Relaxed surfaces of ScW2C3 (P63/mmc)

Miller indices refer to the conventional cell with roughly a = 3.0 Å, c = 16.2 Å. A slab's termination, or an adsorbate's site, needn't be the most stable one. Unless it was free, the lattice is the bulk crystal's, which may come from another functional.

A (10-10) slab (24 C, 8 Sc and 16 W atoms), relaxed in r2SCAN:
48
Lattice="3.0241 0 0 0 16.3865 0 0 0 26.2488" pbc="T T F"
W 1.512 10.887 7.683
W 1.512 13.693 7.683
C 0 9.601 8.147
C 0 14.979 8.147
C 0 12.29 8.459
Sc 1.512 0.079 9.093
Sc 1.512 8.114 9.093
C 0 1.476 9.975
C 0 6.717 9.975
W 0 10.866 10.087
W 0 13.714 10.087
C 0 4.097 10.609
C 1.512 9.601 10.883
C 1.512 14.979 10.883
W 1.512 2.637 10.966
W 1.512 5.556 10.966
C 1.512 12.29 10.974
Sc 0 8.216 11.796
Sc 0 16.364 11.796
C 1.512 1.426 12.676
C 1.512 6.767 12.676
W 1.512 10.866 12.658
W 1.512 13.714 12.658
C 1.512 4.097 12.789
C 0 12.29 13.46
W 0 2.673 13.59
W 0 5.52 13.59
C 0 9.619 13.573
C 0 14.96 13.573
Sc 1.512 0.023 14.453
Sc 1.512 8.171 14.453
C 0 4.097 15.275
W 0 10.83 15.283
W 0 13.749 15.283
C 0 1.408 15.366
C 0 6.785 15.366
C 1.512 12.29 15.639
W 1.512 2.672 16.162
W 1.512 5.521 16.162
C 1.512 9.669 16.274
C 1.512 14.911 16.274
Sc 0 8.272 17.156
Sc 0 16.307 17.156
C 1.512 4.097 17.79
C 1.512 1.408 18.101
C 1.512 6.786 18.101
W 0 2.693 18.566
W 0 5.5 18.566

A (0001) slab (12 C, 4 Sc and 8 W atoms), relaxed in r2SCAN:
24
Lattice="3.0241 0 0 0 5.2379 0 0 0 31.2865" pbc="T T F"
Sc 0 5.206 7.688
C 0 1.697 8.934
C 1.512 4.331 8.877
W 1.512 0.9 10.139
W 0 3.432 10.113
C 1.512 4.349 11.528
C 0 1.75 11.57
W 1.512 0.862 12.967
W 0 3.484 12.959
C 0 1.742 14.199
C 1.512 4.363 14.195
Sc 1.512 2.621 15.644
Sc 0 5.236 15.642
C 1.512 0.877 17.087
C 0 3.494 17.091
W 0 1.757 18.32
W 1.512 4.373 18.328
C 1.512 0.869 19.717
C 0 3.508 19.759
W 0 1.719 21.147
W 1.512 4.425 21.173
C 1.512 0.922 22.353
C 0 3.526 22.409
Sc 1.512 2.651 23.598

A (10-12) slab (30 C, 10 Sc and 20 W atoms), relaxed in r2SCAN:
60
Lattice="3.0241 0 0 0 17.2033 0 0 0 27.4226" pbc="T T F"
C 0 13.337 7.522
W 0 9.29 8.039
C 1.512 7.904 8.163
Sc 1.512 14.731 8.511
Sc 0 6.271 8.602
C 1.512 1.899 8.756
W 0 0.586 8.936
W 0 12.075 8.886
C 1.512 4.644 9.033
C 1.512 10.421 9.113
W 0 3.303 9.582
C 0 15.92 9.84
C 1.512 12.979 10.016
W 1.512 8.552 10.346
C 0 7.094 10.741
C 0 1.167 10.943
Sc 1.512 5.506 11.202
Sc 0 14.089 11.205
W 1.512 16.805 11.222
W 1.512 11.222 11.296
C 0 3.803 11.573
C 0 9.589 11.641
W 1.512 2.33 12.116
C 0 12.126 12.452
C 1.512 15.128 12.493
W 0 7.721 12.83
C 1.512 0.458 13.329
C 1.512 6.256 13.31
Sc 0 4.615 13.711
W 0 10.396 13.73
Sc 1.512 13.216 13.711
W 0 16.037 13.693
C 1.512 2.974 14.113
C 1.512 8.771 14.093
W 0 1.509 14.592
C 1.512 11.305 14.93
C 0 14.306 14.971
W 1.512 6.9 15.307
C 0 5.426 15.85
C 0 16.843 15.782
W 1.512 15.211 16.127
Sc 1.512 3.723 16.221
W 1.512 9.627 16.2
Sc 0 12.344 16.218
C 0 8.062 16.479
C 0 2.135 16.681
W 1.512 0.677 17.077
C 1.512 13.454 17.406
C 0 10.512 17.582
W 0 5.926 17.841
C 1.512 16.012 18.309
C 1.512 4.585 18.389
W 0 8.643 18.487
W 0 14.358 18.537
C 1.512 7.33 18.666
Sc 0 2.958 18.821
Sc 1.512 11.701 18.912
C 1.512 1.325 19.259
W 0 17.142 19.384
C 0 13.095 19.9

A (10-11) slab (48 C, 16 Sc and 32 W atoms), relaxed in r2SCAN:
96
Lattice="3.0241 0 0 0 33.1889 0 0 0 25.2599" pbc="T T F"
Sc 1.512 32.972 7.517
W 1.512 10.487 7.61
W 0 27.315 7.7
C 0 9.147 7.89
W 1.512 13.236 8.017
C 1.512 25.98 7.964
W 0 30.037 8.147
C 0 0.914 8.517
Sc 1.512 7.552 8.62
C 0 11.748 8.592
C 1.512 17.96 8.569
Sc 0 24.366 8.636
C 0 14.442 8.65
C 1.512 28.557 8.714
C 1.512 31.219 8.938
C 0 6.057 9.307
C 1.512 22.883 9.255
C 0 3.394 9.544
C 1.512 20.244 9.484
W 1.512 1.943 9.708
Sc 1.512 15.858 9.681
W 0 18.637 9.656
W 0 10.117 9.994
W 0 21.54 9.978
W 1.512 4.781 10.133
W 1.512 26.865 10.093
Sc 0 32.399 10.147
W 0 12.935 10.407
C 1.512 8.758 10.601
W 1.512 29.654 10.584
C 0 25.476 10.675
C 0 17.029 10.962
C 1.512 11.394 11.081
C 1.512 0.478 11.223
C 0 28.101 11.197
Sc 0 7.268 11.316
C 1.512 14.073 11.349
Sc 1.512 23.96 11.328
C 1.512 3.077 11.718
C 0 19.603 11.667
C 0 30.743 11.657
C 0 22.294 11.918
C 1.512 5.728 11.994
W 1.512 18.082 12.16
W 0 1.558 12.308
W 1.512 9.747 12.539
Sc 0 15.326 12.45
W 1.512 20.9 12.627
W 0 26.403 12.633
W 0 4.367 12.721
Sc 1.512 31.977 12.81
W 1.512 12.557 12.951
W 0 29.222 13.1
C 0 8.387 13.266
C 1.512 25.009 13.342
C 0 11.037 13.542
C 1.512 16.56 13.603
C 1.512 27.7 13.592
C 0 0.042 13.911
Sc 1.512 6.846 13.944
Sc 0 23.344 13.932
C 0 13.637 14.037
C 1.512 19.202 14.062
C 0 2.72 14.179
C 1.512 30.274 14.298
C 1.512 21.828 14.585
C 0 5.356 14.659
W 0 17.65 14.676
W 1.512 1.179 14.853
W 0 9.334 15.127
Sc 1.512 14.905 15.113
W 0 20.438 15.167
W 1.512 3.997 15.266
W 1.512 25.764 15.282
W 0 12.171 15.552
W 1.512 28.666 15.604
Sc 0 31.445 15.579
C 1.512 10.721 15.716
C 0 27.06 15.776
C 1.512 8.057 15.953
C 0 24.42 16.005
C 0 16.085 16.322
C 0 18.747 16.546
Sc 0 6.563 16.64
Sc 1.512 22.937 16.624
C 1.512 32.862 16.61
C 1.512 2.366 16.668
C 1.512 13.2 16.743
C 0 29.343 16.691
W 1.512 17.267 17.113
W 0 0.878 17.243
C 0 21.324 17.296
C 1.512 4.968 17.37
W 0 3.628 17.65
W 1.512 19.988 17.56
Sc 0 14.331 17.743

A (10-14) slab (30 C, 10 Sc and 20 W atoms), relaxed in r2SCAN:
60
Lattice="3.0241 0 0 0 19.4489 0 0 0 25.1974" pbc="T T F"
C 0 9.231 7.631
C 0 16.085 7.578
W 1.512 10.69 7.661
C 1.512 2.245 8.072
Sc 0 4.151 8.111
C 1.512 5.835 8.091
Sc 0 13.988 8.103
W 0 7.247 8.324
W 0 0.955 8.453
C 0 11.681 8.728
W 1.512 16.604 8.742
C 0 18.333 8.984
C 1.512 14.605 9.565
C 1.512 7.945 9.794
W 0 9.616 9.794
Sc 1.512 12.412 10.325
C 0 1.07 10.393
Sc 1.512 2.767 10.438
C 0 4.386 10.371
W 1.512 5.88 10.395
W 1.512 18.884 10.466
W 0 15.137 11.046
C 1.512 10.259 11.123
C 1.512 16.778 11.122
C 0 13.145 11.809
C 0 6.581 11.926
W 1.512 8.234 11.985
Sc 0 1.26 12.599
C 1.512 2.943 12.623
W 0 4.471 12.567
Sc 0 10.985 12.599
W 0 17.499 12.63
C 1.512 19.027 12.575
W 1.512 13.736 13.213
C 0 15.389 13.271
C 0 8.825 13.388
C 1.512 5.192 14.075
C 1.512 11.711 14.074
W 0 6.833 14.151
W 1.512 3.086 14.732
C 0 1.451 14.804
W 1.512 16.09 14.802
C 0 17.583 14.826
Sc 1.512 19.203 14.76
Sc 1.512 9.558 14.873
W 0 12.354 15.403
C 1.512 14.025 15.403
C 1.512 7.365 15.632
C 0 3.637 16.213
W 1.512 5.366 16.456
C 0 10.289 16.47
W 0 1.566 16.745
W 0 14.723 16.873
C 1.512 0.276 17.125
Sc 0 7.982 17.094
C 1.512 16.135 17.106
Sc 0 17.818 17.087
W 1.512 11.28 17.537
C 0 5.885 17.62
C 0 12.739 17.566

A (10-13) slab (30 C, 10 Sc and 20 W atoms), relaxed in r2SCAN with the first 24 atoms held:
60
Lattice="3.0241 0 0 1.5121 18.1727 0 0 0 26.3141" pbc="T T F"
W 3.024 10.847 11.034
C 1.512 9.195 11.21
Sc 1.512 13.644 11.407
C 1.512 18.092 11.604
W 3.024 16.44 11.779
W 1.512 7.165 12.173
C 3.024 5.673 12.426
C 1.512 11.584 12.356
Sc 1.512 3.991 12.588
C 3.024 2.309 12.749
C 3.024 14.571 12.82
W 1.512 0.817 13.002
W 1.512 9.715 13.396
C 3.024 8.062 13.572
Sc 3.024 12.511 13.768
C 3.024 16.96 13.965
W 1.512 15.307 14.141
W 3.024 6.032 14.535
C 3.024 10.452 14.717
C 1.512 4.541 14.788
Sc 3.024 2.859 14.949
C 1.512 1.177 15.111
C 1.512 13.438 15.181
W 1.512 17.858 15.364
C 3.024 7.884 7.535
W 1.512 9.308 7.593
C 1.512 13.417 7.599
Sc 1.512 6.26 7.766
C 3.024 4.38 7.972
C 3.024 16.973 8.2
W 1.512 3.155 8.505
C 3.024 10.32 8.76
W 1.512 12.002 8.789
Sc 3.024 14.742 8.759
C 1.512 1.161 9.3
W 1.512 17.558 9.299
W 3.024 8.308 9.783
C 1.512 6.817 9.993
C 3.024 12.755 10.039
Sc 3.024 5.213 10.255
C 1.512 3.523 10.415
C 1.512 15.736 10.359
W 3.024 1.904 10.67
W 3.024 8.614 15.759
C 1.512 7.007 15.87
Sc 1.512 11.365 16.146
C 1.512 15.874 16.241
W 3.024 14.207 16.442
W 1.512 4.775 16.873
C 3.024 3.351 17.217
C 1.512 9.364 17.178
Sc 1.512 1.682 17.376
W 3.024 16.74 17.614
C 1.512 18.132 17.634
C 3.024 12.274 17.694
C 3.024 6.014 17.947
W 1.512 7.346 17.942
Sc 3.024 10.087 18.515
C 3.024 14.834 18.536
W 1.512 13.385 18.672

A (20-21) slab (48 C, 16 Sc and 32 W atoms), relaxed in r2SCAN with the first 41 atoms held:
96
Lattice="3.0241 0 0 1.5121 32.8775 0 0 0 27.0907" pbc="T T F"
W 3.024 26.897 11.366
Sc 3.024 7.75 11.587
W 1.512 18.661 11.584
W 3.024 29.717 11.591
W 1.512 21.48 11.809
C 1.512 0.955 11.92
C 1.512 3.597 12.131
C 1.512 25.596 12.138
Sc 3.024 15.917 12.24
C 1.512 6.238 12.342
C 1.512 28.238 12.349
C 1.512 30.879 12.56
W 1.512 10.354 12.671
W 3.024 2.118 12.889
W 1.512 13.174 12.897
Sc 3.024 24.084 12.893
W 3.024 4.937 13.114
C 1.512 17.29 13.226
C 3.024 9.053 13.443
C 1.512 19.931 13.437
Sc 3.024 32.252 13.545
C 1.512 22.573 13.648
C 3.024 11.694 13.654
C 3.024 14.336 13.865
W 1.512 26.689 13.977
Sc 1.512 7.541 14.198
W 3.024 18.452 14.194
W 1.512 29.508 14.202
W 3.024 21.271 14.419
C 3.024 0.747 14.531
C 3.024 3.388 14.742
C 3.024 25.387 14.748
Sc 1.512 15.709 14.851
C 3.024 6.03 14.953
C 3.024 28.029 14.959
C 3.024 30.67 15.171
W 3.024 10.146 15.282
W 1.512 1.909 15.499
W 3.024 12.965 15.507
Sc 1.512 23.876 15.503
W 1.512 4.728 15.725
W 1.512 10.773 7.708
W 1.512 13.562 7.934
C 3.024 9.454 8.063
Sc 3.024 32.815 8.28
C 3.024 14.805 8.49
C 3.024 12.102 8.603
Sc 1.512 7.899 8.886
W 1.512 27.097 8.955
W 1.512 29.887 9.14
C 3.024 1.152 9.178
C 3.024 25.788 9.367
C 3.024 6.433 9.641
Sc 1.512 16.222 9.551
C 3.024 28.451 9.823
C 3.024 31.147 9.821
C 3.024 3.746 9.985
W 3.024 10.55 10.108
Sc 1.512 24.234 10.21
W 1.512 2.304 10.268
W 3.024 13.395 10.336
W 1.512 5.183 10.511
C 3.024 17.542 10.524
C 1.512 9.224 10.792
C 3.024 22.765 10.949
Sc 1.512 32.453 10.921
C 1.512 11.9 11.108
C 1.512 14.593 11.219
C 3.024 20.103 11.281
C 1.512 11.523 15.808
C 3.024 17.024 15.87
C 3.024 19.719 15.982
C 1.512 8.872 16.145
C 3.024 22.39 16.303
Sc 1.512 31.998 16.33
C 1.512 14.076 16.566
W 3.024 26.378 16.642
W 1.512 18.218 16.751
W 3.024 29.275 16.752
Sc 3.024 7.403 16.885
W 1.512 21.058 16.986
C 1.512 27.695 17.116
C 1.512 3.208 17.245
C 1.512 0.54 17.299
Sc 3.024 15.389 17.54
C 1.512 25.108 17.492
C 1.512 5.863 17.73
C 1.512 30.105 17.731
W 3.024 1.767 17.91
W 3.024 4.551 18.122
Sc 3.024 23.674 18.232
C 1.512 19.498 18.482
C 1.512 16.796 18.602
C 1.512 22.123 19.048
W 3.024 18.038 19.153
W 3.024 20.81 19.393

A (1 1 -2 12) slab (66 C, 22 Sc and 44 W atoms), relaxed in r2SCAN:
132
Lattice="5.2379 0 0 0 24.4489 0 0 0 25.1549" pbc="T T F"
C 1.643 4.448 7.39
C 3.595 16.672 7.39
Sc 2.537 6.876 7.468
C 3.311 8.997 7.464
Sc 2.701 19.101 7.468
C 1.926 21.222 7.464
C 1.832 0.371 7.668
W 1.009 2.68 7.699
W 4.296 10.77 7.697
C 3.406 12.595 7.668
W 4.229 14.904 7.699
W 0.942 22.995 7.697
C 4.429 3.11 8.28
C 0.809 15.334 8.28
Sc 0.025 5.547 8.506
C 0.829 7.644 8.474
Sc 5.213 17.772 8.506
C 4.409 19.869 8.474
W 1.687 9.519 8.598
W 3.551 21.743 8.598
W 3.475 1.324 8.677
C 0.76 11.503 8.694
W 1.763 13.548 8.677
C 4.478 23.728 8.694
C 3.474 6.488 9.444
C 1.764 18.713 9.444
C 1.788 2.305 9.514
Sc 2.641 4.41 9.479
W 4.351 8.433 9.49
C 3.45 14.53 9.514
Sc 2.597 16.634 9.479
W 0.887 20.658 9.49
C 3.465 10.447 9.597
C 1.773 22.672 9.597
W 0.898 0.299 9.726
W 4.34 12.524 9.726
C 4.365 1.15 10.525
C 0.863 5.355 10.53
W 1.734 7.299 10.489
C 0.873 13.375 10.525
C 4.375 17.579 10.53
W 3.504 19.524 10.489
Sc 5.236 3.273 10.556
C 0.861 9.321 10.614
Sc 0.002 15.498 10.556
C 4.377 21.546 10.614
W 1.714 11.382 10.663
W 3.523 23.607 10.663
W 4.351 6.19 11.482
W 0.887 18.415 11.482
C 1.754 0.04 11.573
Sc 2.612 2.165 11.581
C 3.481 4.237 11.557
C 3.488 8.218 11.573
C 3.484 12.265 11.573
Sc 2.626 14.389 11.581
C 1.757 16.462 11.557
C 1.749 20.443 11.573
W 4.344 10.268 11.666
W 0.893 22.493 11.666
W 1.73 5.08 12.5
W 3.507 17.304 12.5
Sc 0 1.003 12.577
C 0.849 3.108 12.577
C 0.861 7.115 12.577
C 0.849 11.122 12.578
Sc 0 13.227 12.577
C 4.389 15.333 12.577
C 4.377 19.339 12.577
C 4.389 23.346 12.578
W 1.73 9.15 12.655
W 3.507 21.374 12.655
W 4.344 3.962 13.488
W 0.893 16.186 13.488
C 3.484 1.965 13.582
C 3.488 6.012 13.582
C 3.481 9.993 13.598
Sc 2.612 12.065 13.574
C 1.754 14.189 13.582
C 1.749 18.236 13.582
C 1.757 22.217 13.598
Sc 2.626 24.29 13.574
W 4.351 8.04 13.673
W 0.887 20.264 13.673
W 1.714 2.847 14.492
C 0.861 4.909 14.541
W 3.523 15.072 14.492
C 4.377 17.133 14.541
C 0.873 0.855 14.63
C 0.863 8.875 14.625
Sc 5.236 10.957 14.599
C 4.365 13.08 14.63
C 4.375 21.1 14.625
Sc 0.002 23.181 14.599
W 1.734 6.931 14.666
W 3.504 19.155 14.666
W 4.34 1.706 15.429
W 0.898 13.931 15.429
C 3.465 3.783 15.558
C 1.788 11.925 15.64
C 1.773 16.007 15.558
C 3.45 24.149 15.64
W 4.351 5.797 15.665
C 3.474 7.741 15.711
Sc 2.641 9.82 15.676
W 0.887 18.021 15.665
C 1.764 19.966 15.711
Sc 2.597 22.045 15.676
W 1.763 0.682 16.478
C 0.76 2.727 16.461
W 3.475 12.906 16.478
C 4.478 14.951 16.461
W 1.687 4.711 16.557
Sc 0.025 8.683 16.649
W 3.551 16.935 16.557
Sc 5.213 20.907 16.649
C 0.829 6.586 16.68
C 4.409 18.81 16.68
C 4.429 11.12 16.875
C 0.809 23.345 16.875
C 3.406 1.634 17.487
W 4.296 3.46 17.458
W 1.009 11.55 17.456
C 1.832 13.859 17.487
W 0.942 15.684 17.458
W 4.229 23.774 17.456
C 3.311 5.233 17.691
Sc 2.537 7.353 17.687
C 1.926 17.457 17.691
Sc 2.701 19.578 17.687
C 1.643 9.782 17.765
C 3.595 22.006 17.765

A (10-11) slab (96 C, 32 Sc and 64 W atoms), relaxed in r2SCAN:
192
Lattice="6.0482 0 0 3.0241 33.1889 0 0 0 25.2599" pbc="T T F"
Sc 1.509 0.25 7.574
Sc 4.533 0.25 7.575
W 4.532 22.754 7.569
W 7.558 22.755 7.571
W 3.017 5.865 7.76
W 6.049 5.863 7.754
W 4.534 20.007 7.941
W 7.557 19.999 7.946
C 3.021 24.089 7.858
C 6.045 24.088 7.857
C 1.509 7.211 8.004
C 4.534 7.205 7.997
W 3.022 3.146 8.228
W 6.043 3.148 8.22
C 4.533 14.196 8.345
C 1.51 15.367 8.473
C 3.02 21.471 8.536
C 6.046 21.471 8.536
C 3.023 18.787 8.603
C 6.043 18.786 8.603
Sc 4.533 25.676 8.608
Sc 7.557 25.678 8.607
C 3.021 32.3 8.567
C 6.045 32.303 8.566
Sc 3.018 8.812 8.657
Sc 6.049 8.811 8.659
C 1.505 4.629 8.783
C 4.537 4.63 8.783
C 1.508 1.985 9.027
C 4.534 1.984 9.029
C 4.532 13.019 9.016
C 1.51 10.348 9.274
C 4.534 10.32 9.277
C 3.021 27.162 9.308
C 6.045 27.16 9.31
C 1.509 12.959 9.474
W 2.907 14.523 9.564
W 6.161 14.523 9.563
Sc 7.557 17.368 9.6
C 3.021 29.818 9.576
C 6.045 29.822 9.57
Sc 4.533 17.502 9.704
W 4.532 31.265 9.748
W 7.558 31.265 9.748
W 3.041 11.642 9.99
W 6.026 11.641 9.989
W 3.02 23.093 9.956
W 6.046 23.093 9.956
W 1.508 6.322 10.142
W 4.533 6.32 10.143
Sc 3.021 0.795 10.216
Sc 6.045 0.799 10.218
W 4.535 28.427 10.15
W 7.555 28.428 10.15
W 3.015 20.272 10.343
W 6.051 20.272 10.343
C 4.533 24.446 10.576
C 7.557 24.447 10.576
W 1.512 3.543 10.673
W 4.529 3.543 10.673
C 3.021 7.712 10.693
C 6.044 7.706 10.698
C 3.029 16.148 10.848
C 6.036 16.147 10.849
C 4.533 21.806 11.028
C 7.557 21.808 11.029
C 3.021 5.097 11.279
C 6.045 5.093 11.276
Sc 1.507 9.23 11.332
Sc 4.535 9.222 11.34
C 4.533 19.122 11.291
C 7.557 19.125 11.29
Sc 3.021 25.93 11.307
Sc 6.045 25.929 11.307
C 4.533 32.717 11.28
C 7.557 32.717 11.28
C 3.029 13.514 11.531
C 6.038 13.515 11.532
C 3.021 2.453 11.739
C 6.045 2.46 11.738
C 4.533 30.115 11.752
C 7.557 30.115 11.752
C 3.016 10.858 11.906
C 6.05 10.857 11.905
W 1.509 15.078 12.048
W 4.533 15.082 12.029
C 4.532 27.463 12
C 7.558 27.462 12
Sc 3.016 17.843 12.381
Sc 6.05 17.844 12.382
W 3.021 31.628 12.356
W 6.045 31.629 12.357
W 4.534 12.269 12.545
W 4.533 23.44 12.503
W 7.557 23.44 12.504
W 1.509 12.264 12.583
W 3.021 6.804 12.662
W 6.044 6.799 12.7
W 3.021 28.816 12.742
W 6.045 28.817 12.741
Sc 1.514 1.225 12.864
Sc 4.528 1.224 12.863
W 4.533 20.629 12.889
W 7.557 20.628 12.888
W 3.021 3.99 13.197
W 6.045 3.986 13.216
C 3.021 24.794 13.245
C 6.045 24.795 13.245
C 1.514 8.21 13.339
C 4.528 8.211 13.34
C 4.533 16.608 13.507
C 7.557 16.615 13.506
C 3.021 22.142 13.493
C 6.045 22.142 13.493
C 1.501 5.554 13.714
C 4.54 5.553 13.713
Sc 3.023 9.838 13.913
Sc 6.043 9.846 13.905
Sc 4.533 26.327 13.938
Sc 7.557 26.328 13.938
C 1.509 13.971 13.966
C 4.533 13.975 13.969
C 3.021 19.54 13.965
C 6.046 19.54 13.965
C 3.021 33.135 13.954
C 6.045 33.132 13.955
C 6.045 30.449 14.216
C 3.021 30.451 14.217
C 1.5 2.92 14.397
C 4.542 2.921 14.396
C 4.534 11.362 14.547
C 1.508 11.356 14.552
W 3.017 15.525 14.572
W 6.049 15.525 14.572
C 3.021 27.811 14.669
C 6.045 27.81 14.669
W 4.539 31.985 14.902
W 7.551 31.985 14.902
Sc 4.533 18.269 15.027
Sc 7.557 18.273 15.029
W 3.021 12.746 15.103
W 6.045 12.748 15.102
W 3.019 23.83 15.095
W 6.047 23.829 15.095
W 1.489 7.426 15.255
W 4.552 7.427 15.256
W 4.534 29.164 15.289
W 7.556 29.164 15.289
Sc 6.045 1.566 15.541
W 3.022 20.992 15.497
W 6.044 20.992 15.497
Sc 3.021 1.7 15.645
W 1.623 4.545 15.681
W 4.417 4.545 15.682
C 4.533 22.439 15.669
C 7.557 22.435 15.675
C 3.021 6.109 15.771
C 4.533 25.095 15.936
C 7.557 25.097 15.935
C 3.02 8.72 15.971
C 6.044 8.748 15.968
C 6.046 6.049 16.229
C 3.022 17.083 16.218
C 6.044 17.084 16.216
C 3.025 14.439 16.462
C 6.041 14.438 16.462
C 1.507 0.281 16.642
C 4.535 0.282 16.642
Sc 1.512 10.256 16.588
Sc 4.529 10.257 16.585
Sc 3.021 26.581 16.637
Sc 6.045 26.579 16.638
C 4.533 19.957 16.677
C 7.557 19.954 16.679
C 4.533 30.786 16.709
C 7.557 30.786 16.709
C 3.02 3.701 16.772
C 6.045 4.872 16.9
W 1.507 15.922 17.017
W 4.535 15.92 17.025
C 3.021 11.857 17.241
C 6.044 11.863 17.248
W 3.02 32.25 17.304
W 6.045 32.258 17.299
C 4.533 28.168 17.387
C 7.558 28.169 17.388
W 1.512 13.203 17.485
W 4.529 13.205 17.491
Sc 3.021 18.818 17.671
Sc 6.046 18.818 17.67
W 3.022 29.503 17.675
W 6.045 29.502 17.674

A (10-13) slab (60 C, 20 Sc and 40 W atoms), relaxed in r2SCAN:
120
Lattice="6.0482 0 0 1.5121 18.1727 0 0 0 26.7077" pbc="T T F"
Sc 6.048 0.129 7.452
W 1.451 2.901 8.129
W 4.596 2.901 8.129
C 3.024 4.167 8.085
C 6.048 4.297 8.099
C 3.023 10.288 8.297
C 6.049 10.291 8.295
W 1.514 11.686 8.378
W 4.534 11.673 8.367
C 4.535 15.693 8.383
C 1.512 16.013 8.383
Sc 1.511 8.608 8.514
Sc 4.537 8.605 8.514
C 1.514 0.934 8.743
C 4.533 0.934 8.743
C 3.024 6.929 8.699
C 6.048 6.939 8.729
W 1.521 5.533 9.075
W 4.526 5.532 9.075
W 1.512 14.433 9.479
C 3.013 12.662 9.581
C 6.06 12.661 9.581
W 4.536 14.291 9.603
Sc 3.07 17.057 9.713
Sc 6.002 17.058 9.714
W 3.023 1.611 10.211
C 1.499 3.195 10.188
C 4.549 3.194 10.188
W 6.048 1.605 10.252
W 3.023 10.621 10.548
W 6.049 10.622 10.549
C 1.512 9.121 10.742
C 4.536 9.123 10.742
C 3.007 15.032 10.829
C 6.065 15.032 10.828
Sc 3.024 7.491 10.986
Sc 6.048 7.487 10.988
C 1.509 5.738 11.116
C 4.539 5.737 11.115
C 1.511 17.936 11.188
C 4.536 17.933 11.186
W 3.024 4.199 11.465
W 6.048 4.204 11.481
W 3.016 13.126 11.844
W 6.058 13.128 11.841
C 1.512 11.471 11.976
C 4.537 11.47 11.974
Sc 1.512 15.944 12.179
Sc 4.536 15.942 12.185
C 3.024 2.172 12.418
C 6.048 2.174 12.431
W 1.514 0.521 12.546
W 4.533 0.518 12.55
W 1.511 9.462 12.898
W 4.538 9.462 12.898
C 1.512 13.86 13.118
C 4.536 13.857 13.116
C 3.024 7.938 13.174
C 6.048 7.939 13.18
Sc 1.512 6.256 13.354
Sc 4.536 6.256 13.354
C 3.024 4.572 13.528
C 6.048 4.573 13.534
C 3.024 16.824 13.589
C 6.048 16.827 13.591
W 1.514 3.049 13.809
W 4.534 3.049 13.81
W 1.51 11.991 14.162
W 4.54 11.994 14.158
C 3.025 10.337 14.277
C 6.049 10.339 14.289
Sc 3.025 14.74 14.529
Sc 6.048 14.742 14.522
C 1.512 1.04 14.731
C 4.535 1.041 14.734
W 1.52 17.558 14.864
W 4.526 17.556 14.866
W 3.024 8.307 15.226
W 6.049 8.312 15.242
C 3.025 12.748 15.52
C 6.049 12.751 15.522
C 1.516 6.773 15.592
C 4.533 6.774 15.592
Sc 3.024 5.024 15.719
Sc 6.048 5.02 15.722
C 1.53 15.652 15.879
C 4.519 15.652 15.879
C 1.512 3.39 15.966
C 4.536 3.388 15.966
W 3.023 1.889 16.159
W 6.049 1.89 16.159
C 1.525 9.317 16.52
C 4.524 9.317 16.52
W 3.025 10.907 16.456
W 6.049 10.901 16.497
Sc 1.466 13.627 16.994
Sc 4.583 13.626 16.994
W 6.048 16.393 17.105
C 1.523 18.022 17.127
C 4.524 18.023 17.127
W 3.024 16.251 17.228
W 1.503 6.978 17.633
W 4.546 6.979 17.633
C 3.025 5.572 17.979
C 6.048 5.582 18.009
C 1.51 11.577 17.965
C 4.539 11.577 17.965
Sc 1.513 3.903 18.194
Sc 4.535 3.906 18.194
W 1.51 0.825 18.33
W 4.538 0.838 18.341
C 3.024 14.671 18.325
C 6.049 14.991 18.325
C 3.023 2.22 18.413
C 6.049 2.224 18.411
C 3.025 8.214 18.608
C 6.049 8.344 18.623
W 1.573 9.61 18.579
W 4.476 9.61 18.579
Sc 3.025 12.383 19.255
